Relaxed surfaces of Ba5V5O14 (P-3m1)

Miller indices refer to the conventional cell with roughly a = 5.9 Å, c = 12.3 Å. A slab's termination, or an adsorbate's site, needn't be the most stable one. Unless it was free, the lattice is the bulk crystal's, which may come from another functional.

A (01-11) slab with NH3 added as an adsorbate (Ba20H3NO56V20, net moment 28 μB), relaxed in r2SCAN+U with the first 27 atoms held:
100
Lattice="11.5464 0 0 -2.8866 13.0772 0 0 0 25.0746" pbc="T T F"
Ba 8.65 12.978 7.23
Ba 0.082 9.914 7.324
Ba 5.688 9.902 7.314
O 2.884 10.187 7.409
O 8.661 10.303 7.394
O 10.268 4.675 7.821
Ba 8.63 6.682 7.799
Ba 2.931 6.754 7.848
O 4.51 4.699 7.856
O 7.077 4.671 7.857
O 1.315 4.757 7.89
O -0.007 7.435 7.958
O 5.772 7.427 7.96
O 6.094 12.344 7.992
O -0.341 12.375 8.001
V 5.803 3.164 8.1
V -0.012 3.252 8.162
O 10.168 1.746 8.334
O 1.375 1.823 8.288
O 4.324 1.849 8.381
O 7.195 1.812 8.382
V 8.631 0.845 8.741
V 2.903 0.882 8.728
V 5.768 5.599 8.907
V 0.027 5.656 8.868
V 2.887 10.324 9.133
V 8.659 10.297 9.144
O -1.399 9.411 9.637
O 7.2 9.399 9.61
O 1.457 9.454 9.632
O 4.332 9.489 9.659
O 2.8 11.857 9.79
O 8.665 11.884 9.799
O 0.009 3.867 9.941
V 5.762 7.922 9.934
V -0.012 7.974 9.941
O 5.777 3.843 9.951
O -1.316 6.441 10.05
O 7.092 6.423 10.099
O 1.32 6.548 10.083
O 4.415 6.45 10.099
Ba 2.92 4.024 10.17
Ba 8.619 4.007 10.166
O 2.888 0.795 10.556
O 8.634 0.76 10.586
Ba 5.739 1.303 10.768
Ba 0.006 1.328 10.865
Ba 0.052 11.167 11.24
Ba 5.942 11.131 11.265
Ba 8.637 7.84 11.675
Ba 2.883 7.895 11.79
O 0.032 8.485 11.964
O 5.723 8.455 12.015
Ba 0.003 5.191 12.43
Ba 5.706 5.175 12.409
O 7.288 2.585 12.495
O 1.5 2.711 12.494
O 9.928 2.728 12.496
O 4.189 2.757 12.455
V 8.633 1.209 12.608
V 2.87 1.259 12.63
O 8.644 5.249 12.599
O 2.845 5.298 12.589
O 2.635 10.436 12.848
O 8.462 10.372 12.801
O 4.36 12.688 12.885
O -1.364 12.788 12.936
O 1.484 12.921 12.901
O 7.174 12.91 12.931
V 2.851 11.984 13.44
V 8.665 11.975 13.412
V 8.603 3.539 13.687
V 2.859 3.554 13.661
V 5.73 8.294 13.836
V 0.008 8.352 13.796
O 1.421 7.333 14.129
O 4.293 7.316 14.137
O -1.544 7.41 14.051
O 7.237 7.312 14.159
V 8.644 5.938 14.426
V 2.839 5.975 14.432
O 2.877 1.736 14.62
O 8.642 1.723 14.56
Ba 0.02 2.413 14.722
Ba 5.659 2.372 14.689
O 7.321 4.402 14.656
O 1.552 4.501 14.7
O 4.138 4.499 14.704
O -0.37 9.847 14.661
O 6.042 9.791 14.707
O 9.923 4.481 14.755
O 8.656 12.023 15.221
O 2.874 12.173 15.152
Ba -0.01 12.346 15.25
Ba 5.75 12.315 15.228
Ba 8.636 9.271 15.29
H 9.423 5.248 16.466
N 8.857 6.074 16.714
H 8.012 5.752 17.17
H 9.401 6.625 17.367

A (01-11) slab with NH3 added as an adsorbate (Ba20H3NO56V20, net moment 28 μB), relaxed in r2SCAN+U with the first 27 atoms held:
100
Lattice="11.5464 0 0 -2.8866 13.0772 0 0 0 25.0746" pbc="T T F"
Ba 8.65 12.978 7.23
Ba 0.082 9.914 7.324
Ba 5.688 9.902 7.314
O 2.884 10.187 7.409
O 8.661 10.303 7.394
O 10.268 4.675 7.821
Ba 8.63 6.682 7.799
Ba 2.931 6.754 7.848
O 4.51 4.699 7.856
O 7.077 4.671 7.857
O 1.315 4.757 7.89
O -0.007 7.435 7.958
O 5.772 7.427 7.96
O 6.094 12.344 7.992
O -0.341 12.375 8.001
V 5.803 3.164 8.1
V -0.012 3.252 8.162
O 10.168 1.746 8.334
O 1.375 1.823 8.288
O 4.324 1.849 8.381
O 7.195 1.812 8.382
V 8.631 0.845 8.741
V 2.903 0.882 8.728
V 5.768 5.599 8.907
V 0.027 5.656 8.868
V 2.887 10.324 9.133
V 8.659 10.297 9.144
O -1.391 9.405 9.64
O 7.191 9.399 9.61
O 1.455 9.461 9.638
O 4.327 9.482 9.661
O 2.817 11.858 9.784
O 8.67 11.884 9.81
O 0.011 3.872 9.94
V 5.766 7.918 9.935
V -0.009 7.971 9.941
O 5.779 3.841 9.951
O -1.312 6.443 10.048
O 4.417 6.448 10.101
O 7.099 6.428 10.097
O 1.324 6.557 10.08
Ba 2.924 4.021 10.166
Ba 8.616 4.004 10.156
O 8.627 0.749 10.585
O 2.889 0.796 10.557
Ba 5.732 1.297 10.764
Ba 0.005 1.329 10.861
Ba 0.036 11.148 11.271
Ba 5.942 11.118 11.272
Ba 8.637 7.872 11.668
Ba 2.895 7.883 11.803
O 5.749 8.441 12.028
O 0 8.456 11.958
Ba 0.036 5.192 12.415
Ba 5.681 5.178 12.404
O 7.274 2.558 12.496
O 1.493 2.718 12.486
O 9.908 2.734 12.472
O 4.182 2.763 12.451
V 8.628 1.202 12.587
V 2.865 1.273 12.626
O 2.845 5.298 12.59
O 8.637 5.278 12.566
O 2.624 10.435 12.844
O 8.461 10.391 12.797
O 4.356 12.68 12.891
O -1.372 12.811 12.929
O 1.483 12.927 12.908
O 7.166 12.917 12.93
V 2.845 11.98 13.443
V 8.662 11.995 13.405
V 8.589 3.504 13.707
V 2.85 3.574 13.655
V 0.013 8.353 13.806
V 5.746 8.293 13.864
O 1.409 7.347 14.136
O 4.314 7.317 14.152
O 7.28 7.331 14.219
O -1.53 7.406 14.166
V 8.668 5.916 14.313
V 2.852 5.986 14.498
O -0.38 9.91 14.549
O 2.869 1.743 14.614
O 8.649 1.732 14.562
O 7.297 4.415 14.591
Ba 0.005 2.433 14.719
Ba 5.647 2.369 14.678
O 1.545 4.495 14.705
O 4.141 4.484 14.721
O 9.9 4.508 14.731
O 6.059 9.813 14.703
O 8.654 12.054 15.217
O 2.869 12.158 15.156
Ba 5.748 12.327 15.227
Ba -0.018 12.376 15.246
Ba 8.648 9.328 15.286
N 2.871 6.287 16.657
H 3.649 5.708 16.95
H 2.008 5.894 17.011
H 2.993 7.23 17.001

A (01-11) slab with OH added as an adsorbate (Ba20HO57V20, net moment 27 μB), relaxed in r2SCAN+U with the first 27 atoms held:
98
Lattice="11.5464 0 0 -2.8866 13.0772 0 0 0 25.0746" pbc="T T F"
Ba 8.65 12.978 7.23
Ba 0.082 9.914 7.324
Ba 5.688 9.902 7.314
O 2.884 10.187 7.409
O 8.661 10.303 7.394
O 10.268 4.675 7.821
Ba 8.63 6.682 7.799
Ba 2.931 6.754 7.848
O 4.51 4.699 7.856
O 7.077 4.671 7.857
O 1.315 4.757 7.89
O -0.007 7.435 7.958
O 5.772 7.427 7.96
O 6.094 12.344 7.992
O -0.341 12.375 8.001
V 5.803 3.164 8.1
V -0.012 3.252 8.162
O 10.168 1.746 8.334
O 1.375 1.823 8.288
O 4.324 1.849 8.381
O 7.195 1.812 8.382
V 8.631 0.845 8.741
V 2.903 0.882 8.728
V 5.768 5.599 8.907
V 0.027 5.656 8.868
V 2.887 10.324 9.133
V 8.659 10.297 9.144
O -1.386 9.4 9.625
O 7.185 9.4 9.607
O 1.452 9.468 9.637
O 4.324 9.478 9.66
O 2.829 11.861 9.776
O 8.688 11.887 9.811
O 0.013 3.871 9.939
V 5.768 7.916 9.933
V -0.004 7.973 9.937
O 5.775 3.838 9.952
O -1.306 6.442 10.048
Ba 8.621 3.999 10.148
O 4.418 6.439 10.11
O 7.102 6.427 10.095
O 1.329 6.557 10.08
Ba 2.922 4.023 10.159
O 8.629 0.747 10.582
O 2.882 0.822 10.562
Ba 5.734 1.297 10.764
Ba -0.001 1.323 10.859
Ba -0.005 11.141 11.278
Ba 5.949 11.108 11.281
Ba 8.642 7.878 11.662
Ba 2.902 7.881 11.817
O -0.031 8.478 11.924
O 5.756 8.438 12.022
Ba 0.029 5.208 12.425
Ba 5.701 5.184 12.39
O 7.267 2.547 12.502
O 1.477 2.718 12.493
O 9.903 2.717 12.468
O 4.184 2.788 12.491
V 8.624 1.192 12.591
V 2.867 1.293 12.624
O 8.637 5.265 12.553
O 2.824 5.32 12.668
O 2.631 10.44 12.845
O 8.501 10.407 12.765
O 4.355 12.68 12.875
O -1.367 12.83 12.935
O 1.482 12.932 12.883
O 7.164 12.909 12.934
V 2.844 11.99 13.425
V 8.667 12.001 13.409
V 8.593 3.494 13.7
V 2.809 3.594 13.653
V 0.033 8.33 13.772
V 5.759 8.285 13.856
O 1.387 7.272 13.996
O 4.337 7.299 14.135
O -1.518 7.389 14.138
O 7.294 7.326 14.2
V 8.677 5.91 14.296
O -0.355 9.903 14.499
O 2.896 1.748 14.592
O 8.643 1.722 14.566
O 7.307 4.41 14.585
V 2.962 5.938 14.636
O 6.092 9.826 14.638
Ba -0.005 2.422 14.74
Ba 5.667 2.385 14.706
O 9.919 4.498 14.704
O 4.184 4.596 14.693
O 1.61 4.452 14.776
O 2.866 12.183 15.132
O 8.668 12.053 15.212
Ba 5.733 12.308 15.239
Ba -0.001 12.356 15.246
Ba 8.677 9.316 15.274
O 2.67 6.521 16.352
H 1.904 6.049 16.694

A (01-11) slab with OH added as an adsorbate (Ba20HO57V20, net moment 27 μB), relaxed in r2SCAN+U with the first 27 atoms held:
98
Lattice="11.5464 0 0 -2.8866 13.0772 0 0 0 25.0746" pbc="T T F"
Ba 8.65 12.978 7.23
Ba 0.082 9.914 7.324
Ba 5.688 9.902 7.314
O 2.884 10.187 7.409
O 8.661 10.303 7.394
O 10.268 4.675 7.821
Ba 8.63 6.682 7.799
Ba 2.931 6.754 7.848
O 4.51 4.699 7.856
O 7.077 4.671 7.857
O 1.315 4.757 7.89
O -0.007 7.435 7.958
O 5.772 7.427 7.96
O 6.094 12.344 7.992
O -0.341 12.375 8.001
V 5.803 3.164 8.1
V -0.012 3.252 8.162
O 10.168 1.746 8.334
O 1.375 1.823 8.288
O 4.324 1.849 8.381
O 7.195 1.812 8.382
V 8.631 0.845 8.741
V 2.903 0.882 8.728
V 5.768 5.599 8.907
V 0.027 5.656 8.868
V 2.887 10.324 9.133
V 8.659 10.297 9.144
O -1.418 9.433 9.631
O 1.473 9.433 9.637
O 7.231 9.385 9.619
O 4.356 9.524 9.666
O 2.762 11.867 9.752
O 8.613 11.885 9.766
O 0.007 3.855 9.941
V 5.76 7.931 9.927
V -0.027 7.975 9.936
O 5.773 3.848 9.952
O -1.341 6.432 10.037
O 7.083 6.423 10.096
O 1.307 6.517 10.104
O 4.411 6.465 10.1
Ba 2.912 4.022 10.16
Ba 8.628 4.007 10.161
O 8.629 0.75 10.564
O 2.848 0.85 10.567
Ba 5.745 1.285 10.784
Ba -0.003 1.315 10.855
Ba 0.119 11.144 11.332
Ba 5.963 11.168 11.258
Ba 8.675 7.84 11.67
Ba 2.84 7.887 11.812
O 5.776 8.446 12.046
O -0.074 8.457 11.98
Ba 5.687 5.127 12.401
Ba 0.031 5.188 12.402
O 7.266 2.56 12.514
O 1.504 2.687 12.478
O 9.907 2.709 12.478
O 4.156 2.796 12.463
V 8.635 1.194 12.604
V 2.859 1.27 12.604
O 2.823 5.31 12.639
O 8.664 5.26 12.582
O 2.475 10.454 12.734
O 8.454 10.398 12.799
O 4.455 12.685 12.882
O -1.362 12.779 12.945
O 7.199 12.943 12.924
O 1.422 13.003 12.871
V 2.855 11.983 13.399
V 8.652 11.999 13.442
V 8.575 3.492 13.701
V 2.823 3.649 13.667
V -0.001 8.322 13.821
V 5.778 8.275 13.794
O 1.371 7.272 14.018
O -1.572 7.38 14.207
O 4.384 7.387 14.161
O 7.225 7.358 14.175
V 8.753 5.868 14.399
O 2.86 1.746 14.534
O 8.662 1.759 14.59
O 7.33 4.44 14.605
O 5.967 9.79 14.585
O -0.399 9.861 14.598
Ba 5.626 2.326 14.703
Ba 0.001 2.355 14.725
O 1.556 4.399 14.743
O 4.172 4.511 14.682
V 2.887 5.981 14.668
O 9.928 4.491 14.759
O 2.882 12.374 15.15
O 8.634 12.065 15.227
Ba 0.107 12.341 15.226
Ba 8.643 9.348 15.299
Ba 5.613 12.362 15.251
O 2.701 6.506 16.437
H 2.074 5.928 16.884

A (01-11) slab with OH added as an adsorbate (Ba20HO57V20, net moment 27 μB), relaxed in r2SCAN+U with the first 27 atoms held:
98
Lattice="11.5464 0 0 -2.8866 13.0772 0 0 0 25.0746" pbc="T T F"
Ba 8.65 12.978 7.23
Ba 0.082 9.914 7.324
Ba 5.688 9.902 7.314
O 2.884 10.187 7.409
O 8.661 10.303 7.394
O 10.268 4.675 7.821
Ba 8.63 6.682 7.799
Ba 2.931 6.754 7.848
O 4.51 4.699 7.856
O 7.077 4.671 7.857
O 1.315 4.757 7.89
O -0.007 7.435 7.958
O 5.772 7.427 7.96
O 6.094 12.344 7.992
O -0.341 12.375 8.001
V 5.803 3.164 8.1
V -0.012 3.252 8.162
O 10.168 1.746 8.334
O 1.375 1.823 8.288
O 4.324 1.849 8.381
O 7.195 1.812 8.382
V 8.631 0.845 8.741
V 2.903 0.882 8.728
V 5.768 5.599 8.907
V 0.027 5.656 8.868
V 2.887 10.324 9.133
V 8.659 10.297 9.144
O 1.48 9.414 9.634
O 7.249 9.381 9.626
O -1.428 9.464 9.634
O 4.37 9.536 9.662
O 2.732 11.865 9.757
O 8.577 11.879 9.752
O 0.002 3.844 9.941
V 5.763 7.939 9.93
V -0.018 7.968 9.942
O 5.773 3.854 9.95
O -1.349 6.435 10.04
O 7.082 6.423 10.091
O 1.312 6.482 10.117
O 4.417 6.475 10.097
Ba 2.903 4.027 10.164
Ba 8.637 4.01 10.163
O 8.63 0.747 10.562
O 2.849 0.846 10.567
Ba 5.748 1.285 10.785
Ba 0.001 1.32 10.86
Ba 0.149 11.144 11.34
Ba 5.963 11.164 11.281
Ba 8.689 7.83 11.679
Ba 2.837 7.878 11.815
O 5.783 8.439 12.043
O -0.066 8.46 11.994
Ba 5.695 5.12 12.403
Ba 0.04 5.187 12.404
O 7.275 2.567 12.506
O 1.512 2.683 12.48
O 9.915 2.712 12.479
O 4.16 2.791 12.459
V 8.638 1.196 12.602
V 2.865 1.268 12.605
O 2.841 5.311 12.647
O 8.668 5.26 12.586
O 2.489 10.451 12.736
O 8.445 10.4 12.792
O 4.458 12.689 12.884
O -1.355 12.775 12.943
O 7.208 12.947 12.924
O 1.435 13.002 12.874
V 2.863 11.977 13.41
V 8.659 11.997 13.44
V 8.585 3.497 13.695
V 2.84 3.644 13.677
V 0.004 8.324 13.833
V 5.783 8.272 13.792
O 1.383 7.284 14.035
O -1.567 7.382 14.21
O 4.389 7.385 14.159
O 7.229 7.359 14.18
V 8.758 5.868 14.408
O 2.87 1.743 14.537
O 8.66 1.76 14.588
O 7.339 4.439 14.609
O 5.968 9.793 14.573
O -0.4 9.864 14.605
Ba 5.643 2.32 14.701
Ba 0.004 2.356 14.725
O 1.564 4.392 14.742
O 4.185 4.497 14.688
V 2.892 5.978 14.666
O 9.937 4.491 14.756
O 8.636 12.061 15.227
Ba 0.11 12.34 15.231
O 2.891 12.361 15.157
Ba 8.645 9.349 15.303
Ba 5.627 12.367 15.253
O 2.738 6.445 16.453
H 2.266 5.748 16.92

A (01-11) slab with OH added as an adsorbate (Ba20HO57V20, net moment 27 μB), relaxed in r2SCAN+U with the first 27 atoms held:
98
Lattice="11.5464 0 0 -2.8866 13.0772 0 0 0 25.0746" pbc="T T F"
Ba 8.65 12.978 7.23
Ba 0.082 9.914 7.324
Ba 5.688 9.902 7.314
O 2.884 10.187 7.409
O 8.661 10.303 7.394
O 10.268 4.675 7.821
Ba 8.63 6.682 7.799
Ba 2.931 6.754 7.848
O 4.51 4.699 7.856
O 7.077 4.671 7.857
O 1.315 4.757 7.89
O -0.007 7.435 7.958
O 5.772 7.427 7.96
O 6.094 12.344 7.992
O -0.341 12.375 8.001
V 5.803 3.164 8.1
V -0.012 3.252 8.162
O 10.168 1.746 8.334
O 1.375 1.823 8.288
O 4.324 1.849 8.381
O 7.195 1.812 8.382
V 8.631 0.845 8.741
V 2.903 0.882 8.728
V 5.768 5.599 8.907
V 0.027 5.656 8.868
V 2.887 10.324 9.133
V 8.659 10.297 9.144
O -1.38 9.405 9.625
O 7.172 9.399 9.584
O 1.459 9.464 9.632
O 4.343 9.493 9.648
O 2.818 11.875 9.714
O 8.664 11.891 9.792
O 0.013 3.875 9.944
V 5.761 7.94 9.936
V -0.002 7.975 9.931
O 5.777 3.886 9.95
O -1.312 6.448 10.032
O 7.07 6.46 10.05
O 4.42 6.499 10.059
O 1.332 6.561 10.067
Ba 2.9 4.005 10.202
Ba 8.634 3.976 10.179
O 2.87 0.838 10.544
O 8.628 0.757 10.55
Ba 5.741 1.273 10.79
Ba -0.001 1.305 10.869
Ba 5.965 11.138 11.301
Ba 0.035 11.142 11.354
Ba 8.688 7.892 11.664
Ba 2.856 7.893 11.819
O -0.035 8.442 11.922
O 5.83 8.391 11.892
O 4.137 2.763 12.448
O 7.264 2.559 12.493
O 1.494 2.677 12.505
O 9.891 2.707 12.461
Ba 5.679 5.142 12.451
Ba 0.032 5.19 12.459
O 8.645 5.276 12.532
V 8.621 1.194 12.597
V 2.865 1.281 12.617
O 2.825 5.289 12.634
O 8.56 10.44 12.726
O 2.54 10.459 12.652
O 4.429 12.721 12.877
O 7.196 12.942 12.924
O 1.416 12.997 12.876
O -1.369 12.856 12.954
V 2.842 11.968 13.398
V 8.663 12.02 13.447
V 8.579 3.485 13.731
V 2.816 3.633 13.729
V 0.04 8.347 13.781
V 5.774 8.3 13.75
O 1.405 7.31 14.033
O 4.394 7.316 14.057
O -1.516 7.4 14.133
O 7.309 7.357 14.136
V 8.685 5.917 14.27
O 6.057 9.88 14.446
O -0.364 9.925 14.48
O 2.888 1.778 14.589
O 8.66 1.758 14.6
O 7.306 4.426 14.572
V 2.922 5.989 14.635
Ba 5.645 2.308 14.694
Ba -0.029 2.358 14.735
O 4.2 4.485 14.686
O 9.922 4.505 14.685
O 1.56 4.406 14.756
O 2.87 12.294 15.145
Ba 8.671 9.336 15.241
O 8.65 12.079 15.225
Ba 5.62 12.337 15.239
Ba 0.091 12.373 15.248
O 2.811 6.475 16.422
H 2.55 5.715 16.953

A (01-11) slab with OH added as an adsorbate (Ba20HO57V20, net moment 27 μB), relaxed in r2SCAN+U with the first 27 atoms held:
98
Lattice="11.5464 0 0 -2.8866 13.0772 0 0 0 25.0746" pbc="T T F"
Ba 8.65 12.978 7.23
Ba 0.082 9.914 7.324
Ba 5.688 9.902 7.314
O 2.884 10.187 7.409
O 8.661 10.303 7.394
O 10.268 4.675 7.821
Ba 8.63 6.682 7.799
Ba 2.931 6.754 7.848
O 4.51 4.699 7.856
O 7.077 4.671 7.857
O 1.315 4.757 7.89
O -0.007 7.435 7.958
O 5.772 7.427 7.96
O 6.094 12.344 7.992
O -0.341 12.375 8.001
V 5.803 3.164 8.1
V -0.012 3.252 8.162
O 10.168 1.746 8.334
O 1.375 1.823 8.288
O 4.324 1.849 8.381
O 7.195 1.812 8.382
V 8.631 0.845 8.741
V 2.903 0.882 8.728
V 5.768 5.599 8.907
V 0.027 5.656 8.868
V 2.887 10.324 9.133
V 8.659 10.297 9.144
O 1.48 9.413 9.632
O 7.254 9.375 9.621
O -1.425 9.475 9.637
O 4.37 9.541 9.659
O 2.707 11.868 9.744
O 8.578 11.878 9.748
O 0.003 3.844 9.943
V 5.775 7.932 9.941
V -0.002 7.971 9.935
O 5.772 3.851 9.952
O -1.337 6.442 10.047
O 7.093 6.417 10.087
O 1.32 6.483 10.116
O 4.422 6.47 10.1
Ba 2.912 4.032 10.169
Ba 8.618 4 10.16
O 8.631 0.74 10.565
O 2.856 0.837 10.563
Ba 5.754 1.288 10.781
Ba -0.009 1.314 10.862
Ba 5.96 11.105 11.339
Ba 0.167 11.207 11.281
Ba 8.625 7.849 11.663
Ba 2.912 7.881 11.821
O 5.785 8.446 12.023
O -0.059 8.473 12.002
Ba 0.022 5.13 12.395
Ba 5.677 5.157 12.431
O 7.276 2.524 12.511
O 1.488 2.664 12.502
O 9.905 2.712 12.479
O 4.132 2.8 12.457
V 8.643 1.174 12.604
V 2.861 1.276 12.606
O 8.669 5.284 12.566
O 2.806 5.32 12.678
O 2.515 10.47 12.663
O 8.533 10.4 12.783
O 4.473 12.672 12.905
O -1.327 12.777 12.932
O 7.226 12.935 12.941
O 1.448 13.021 12.874
V 2.862 11.973 13.401
V 8.69 11.999 13.445
V 8.586 3.443 13.743
V 2.82 3.638 13.71
V -0.025 8.307 13.742
V 5.769 8.283 13.872
O 4.367 7.291 14.124
O -1.465 7.38 14.12
O 1.362 7.401 14.075
O 7.332 7.335 14.222
V 8.665 5.869 14.317
O -0.278 9.815 14.54
O 2.872 1.749 14.56
O 8.682 1.736 14.607
O 7.291 4.401 14.555
O 6.111 9.839 14.644
Ba 5.631 2.307 14.689
O 1.544 4.391 14.745
O 4.182 4.474 14.719
O 9.894 4.483 14.747
V 2.919 5.967 14.661
Ba -0.013 2.354 14.754
O 8.739 12.055 15.229
O 2.88 12.315 15.153
Ba 0.108 12.362 15.228
Ba 8.649 9.337 15.293
Ba 5.614 12.312 15.274
O 2.667 6.444 16.437
H 2.408 5.674 16.954

A (01-11) slab with OH added as an adsorbate (Ba20HO57V20, net moment 27 μB), relaxed in r2SCAN+U with the first 27 atoms held:
98
Lattice="11.5464 0 0 -2.8866 13.0772 0 0 0 25.0746" pbc="T T F"
Ba 8.65 12.978 7.23
Ba 0.082 9.914 7.324
Ba 5.688 9.902 7.314
O 2.884 10.187 7.409
O 8.661 10.303 7.394
O 10.268 4.675 7.821
Ba 8.63 6.682 7.799
Ba 2.931 6.754 7.848
O 4.51 4.699 7.856
O 7.077 4.671 7.857
O 1.315 4.757 7.89
O -0.007 7.435 7.958
O 5.772 7.427 7.96
O 6.094 12.344 7.992
O -0.341 12.375 8.001
V 5.803 3.164 8.1
V -0.012 3.252 8.162
O 10.168 1.746 8.334
O 1.375 1.823 8.288
O 4.324 1.849 8.381
O 7.195 1.812 8.382
V 8.631 0.845 8.741
V 2.903 0.882 8.728
V 5.768 5.599 8.907
V 0.027 5.656 8.868
V 2.887 10.324 9.133
V 8.659 10.297 9.144
O 1.481 9.413 9.634
O 7.25 9.381 9.625
O -1.428 9.464 9.634
O 4.37 9.537 9.663
O 2.731 11.864 9.758
O 8.577 11.879 9.753
O 0.002 3.844 9.941
V 5.763 7.939 9.93
V -0.017 7.968 9.943
O 5.773 3.854 9.95
O -1.35 6.435 10.04
O 7.081 6.423 10.091
O 1.311 6.482 10.117
O 4.416 6.475 10.096
Ba 2.904 4.027 10.164
Ba 8.637 4.01 10.163
O 8.63 0.747 10.562
O 2.848 0.846 10.566
Ba 5.748 1.285 10.784
Ba 0.001 1.32 10.86
Ba 0.151 11.145 11.338
Ba 5.966 11.165 11.279
Ba 8.689 7.829 11.679
Ba 2.837 7.879 11.815
O 5.785 8.438 12.041
O -0.066 8.459 11.995
Ba 5.693 5.12 12.402
Ba 0.04 5.186 12.404
O 7.274 2.566 12.505
O 1.512 2.685 12.479
O 9.915 2.712 12.479
O 4.16 2.792 12.457
V 8.637 1.195 12.601
V 2.864 1.268 12.605
O 2.843 5.313 12.648
O 8.669 5.259 12.586
O 2.481 10.451 12.742
O 8.443 10.399 12.793
O 4.458 12.687 12.883
O -1.355 12.774 12.942
O 7.208 12.947 12.923
O 1.436 13.003 12.873
V 2.862 11.978 13.41
V 8.659 11.997 13.439
V 8.584 3.496 13.694
V 2.842 3.646 13.677
V 0.004 8.325 13.834
V 5.783 8.273 13.79
O 1.382 7.285 14.041
O -1.568 7.382 14.211
O 4.389 7.387 14.156
O 7.229 7.361 14.18
V 8.759 5.867 14.408
O 2.869 1.742 14.536
O 8.66 1.759 14.587
O 7.338 4.439 14.605
O 5.965 9.795 14.57
O -0.402 9.864 14.608
Ba 5.642 2.317 14.699
Ba 0.005 2.357 14.725
O 1.563 4.394 14.741
O 4.184 4.494 14.691
V 2.89 5.978 14.666
O 9.935 4.492 14.759
O 8.636 12.061 15.226
Ba 0.111 12.34 15.23
O 2.892 12.366 15.157
Ba 8.644 9.349 15.304
Ba 5.628 12.367 15.252
O 2.771 6.444 16.456
H 2.392 5.71 16.95

A (01-11) slab with O added as an adsorbate (Ba20O57V20, net moment 26 μB), relaxed in r2SCAN+U with the first 27 atoms held:
97
Lattice="11.5464 0 0 -2.8866 13.0772 0 0 0 25.0746" pbc="T T F"
Ba 8.65 12.978 7.23
Ba 0.082 9.914 7.324
Ba 5.688 9.902 7.314
O 2.884 10.187 7.409
O 8.661 10.303 7.394
O 10.268 4.675 7.821
Ba 8.63 6.682 7.799
Ba 2.931 6.754 7.848
O 4.51 4.699 7.856
O 7.077 4.671 7.857
O 1.315 4.757 7.89
O -0.007 7.435 7.958
O 5.772 7.427 7.96
O 6.094 12.344 7.992
O -0.341 12.375 8.001
V 5.803 3.164 8.1
V -0.012 3.252 8.162
O 10.168 1.746 8.334
O 1.375 1.823 8.288
O 4.324 1.849 8.381
O 7.195 1.812 8.382
V 8.631 0.845 8.741
V 2.903 0.882 8.728
V 5.768 5.599 8.907
V 0.027 5.656 8.868
V 2.887 10.324 9.133
V 8.659 10.297 9.144
O 1.482 9.409 9.633
O 7.256 9.372 9.628
O -1.424 9.48 9.644
O 4.373 9.547 9.659
O 2.694 11.865 9.748
O 8.577 11.878 9.744
O -0.003 3.84 9.939
O 5.778 3.849 9.948
V 5.768 7.934 9.94
V -0.008 7.972 9.935
O -1.347 6.448 10.04
Ba 2.917 3.993 10.106
O 7.084 6.415 10.096
O 1.306 6.485 10.107
O 4.42 6.477 10.076
Ba 8.621 3.997 10.165
O 8.636 0.739 10.564
O 2.838 0.863 10.575
Ba 5.757 1.286 10.786
Ba -0.006 1.323 10.881
Ba 0.179 11.208 11.293
Ba 5.961 11.086 11.362
Ba 8.616 7.847 11.669
Ba 2.9 7.837 11.828
O -0.042 8.439 12.027
O 5.744 8.407 12.047
Ba 0.03 5.152 12.364
Ba 5.68 5.181 12.391
O 7.284 2.512 12.508
O 1.505 2.715 12.517
O 9.912 2.721 12.496
O 4.191 2.799 12.466
O 2.847 5.232 12.454
V 8.652 1.168 12.605
V 2.865 1.294 12.643
O 8.665 5.293 12.566
O 2.494 10.457 12.704
O 8.506 10.396 12.797
O 4.48 12.654 12.905
O -1.33 12.767 12.937
O 7.226 12.93 12.937
O 1.443 13.013 12.877
V 2.868 11.97 13.407
V 8.686 12 13.447
V 2.887 3.75 13.576
V 8.583 3.423 13.751
V -0.033 8.287 13.769
V 5.7 8.246 13.898
O 4.284 7.244 14.134
O -1.481 7.375 14.131
O 1.365 7.376 14.142
O 7.281 7.313 14.227
V 8.629 5.861 14.315
O 2.863 1.736 14.545
O 7.257 4.388 14.53
O 8.672 1.728 14.609
O 1.521 4.601 14.631
O -0.294 9.791 14.553
Ba 5.616 2.291 14.68
O 4.041 4.5 14.731
O 6.052 9.802 14.655
Ba 0.07 2.506 14.805
O 9.854 4.489 14.779
V 2.787 6.064 14.956
O 8.728 12.017 15.23
Ba 0.104 12.349 15.226
O 2.883 12.355 15.158
Ba 8.605 9.322 15.289
Ba 5.624 12.318 15.281
O 2.772 6.437 16.501
